Relaxed crystal structures

Zr5Si4 (P41212), relaxed in PBEsol:
{"group": "P4_12_12", "cell": {"a": 7.084, "c": 12.947}, "sites": [["Zr", "4a", 0.1749, 0.1749, 0], ["Zr", "8b", 0.001, 0.6502, 0.7148], ["Zr", "8b", 0.0015, 0.8542, 0.1233], ["Si", "8b", 0.0499, 0.3012, 0.8121], ["Si", "8b", 0.1467, 0.7947, 0.9272]]}

Zr20Si16B (P1), no spin, relaxed in r2SCAN:
{"group": "P1", "cell": {"a": 7.125, "b": 7.122, "c": 13.317, "alpha": 89.26, "beta": 89.06, "gamma": 89.48}, "sites": [["Zr", "1a", 0.1758, 0.1758, 0], ["Zr", "1a", 0.8123, 0.8064, 0.4955], ["Zr", "1a", 0.3221, 0.662, 0.2491], ["Zr", "1a", 0.6674, 0.3043, 0.7465], ["Zr", "1a", 0.9807, 0.6178, 0.6928], ["Zr", "1a", 0.9961, 0.3369, 0.2121], ["Zr", "1a", 0.8662, 0.5008, 0.9547], ["Zr", "1a", 0.1412, 0.4771, 0.4591], ["Zr", "1a", 0.4887, 0.1265, 0.5333], ["Zr", "1a", 0.5154, 0.8458, 0.0407], ["Zr", "1a", 0.6435, -0.0143, 0.2854], ["Zr", "1a", 0.339, 0.9752, 0.7903], ["Zr", "1a", 0.9972, 0.8485, 0.1301], ["Zr", "1a", 0.9918, 0.1242, 0.6195], ["Zr", "1a", 0.6378, 0.4822, 0.3708], ["Zr", "1a", 0.3355, 0.4964, 0.8684], ["Zr", "1a", 0.502, 0.343, 0.1245], ["Zr", "1a", 0.489, 0.6288, 0.6224], ["Zr", "1a", 0.8634, -0.0306, 0.8724], ["Zr", "1a", 0.1383, 0.9826, 0.3719], ["Si", "1a", 0.0444, 0.2773, 0.8071], ["Si", "1a", 0.944, 0.6814, 0.3119], ["Si", "1a", 0.2007, 0.5409, 0.0668], ["Si", "1a", 0.7819, 0.4205, 0.5553], ["Si", "1a", 0.4404, 0.7808, 0.4345], ["Si", "1a", 0.5541, 0.1927, 0.9358], ["Si", "1a", 0.3001, 0.0409, 0.1869], ["Si", "1a", 0.6885, 0.9292, 0.6848], ["Si", "1a", 0.1732, 0.8072, 0.959], ["Si", "1a", 0.8436, 0.1841, 0.4261], ["Si", "1a", 0.7035, 0.6336, 0.1803], ["Si", "1a", 0.2877, 0.3293, 0.6758], ["Si", "1a", 0.3474, 0.2794, 0.3178], ["Si", "1a", 0.6397, 0.6843, 0.8145], ["Si", "1a", 0.8001, 0.1419, 0.0653], ["Si", "1a", 0.1926, 0.8303, 0.5595], ["B", "1a", 0.1013, 0.7335, 0.829]]}

Zr20Si16C (P1), no spin, relaxed in r2SCAN:
{"group": "P1", "cell": {"a": 7.122, "b": 7.123, "c": 13.258, "alpha": 89.55, "beta": 89.3, "gamma": 89.42}, "sites": [["Zr", "1a", 0.1758, 0.1758, 0], ["Zr", "1a", 0.8153, 0.8084, 0.4969], ["Zr", "1a", 0.3226, 0.6627, 0.2491], ["Zr", "1a", 0.6683, 0.3072, 0.7477], ["Zr", "1a", 0.9882, 0.6251, 0.7011], ["Zr", "1a", 0.9963, 0.3369, 0.2134], ["Zr", "1a", 0.8557, 0.4929, 0.9589], ["Zr", "1a", 0.1441, 0.4795, 0.4612], ["Zr", "1a", 0.492, 0.1306, 0.5336], ["Zr", "1a", 0.5164, 0.8452, 0.0386], ["Zr", "1a", 0.6447, -0.0134, 0.2846], ["Zr", "1a", 0.3362, 0.9749, 0.7892], ["Zr", "1a", 0.9965, 0.8478, 0.1298], ["Zr", "1a", 0.9927, 0.1271, 0.6193], ["Zr", "1a", 0.6395, 0.4845, 0.3713], ["Zr", "1a", 0.3303, 0.5018, 0.8674], ["Zr", "1a", 0.501, 0.3427, 0.1249], ["Zr", "1a", 0.4933, 0.6298, 0.6221], ["Zr", "1a", 0.8679, -0.0331, 0.8726], ["Zr", "1a", 0.14, 0.984, 0.3729], ["Si", "1a", 0.0444, 0.2758, 0.8078], ["Si", "1a", 0.9452, 0.6826, 0.3126], ["Si", "1a", 0.1988, 0.5408, 0.0664], ["Si", "1a", 0.7866, 0.4244, 0.5569], ["Si", "1a", 0.4424, 0.7835, 0.4351], ["Si", "1a", 0.554, 0.1945, 0.9359], ["Si", "1a", 0.3, 0.0414, 0.1869], ["Si", "1a", 0.6907, 0.9315, 0.686], ["Si", "1a", 0.172, 0.8071, 0.958], ["Si", "1a", 0.8451, 0.1865, 0.4262], ["Si", "1a", 0.704, 0.6329, 0.1797], ["Si", "1a", 0.2877, 0.3343, 0.6752], ["Si", "1a", 0.3489, 0.2804, 0.3185], ["Si", "1a", 0.6363, 0.6869, 0.8172], ["Si", "1a", 0.7994, 0.1406, 0.0659], ["Si", "1a", 0.1955, 0.8332, 0.5622], ["C", "1a", 0.1098, 0.7429, 0.8309]]}
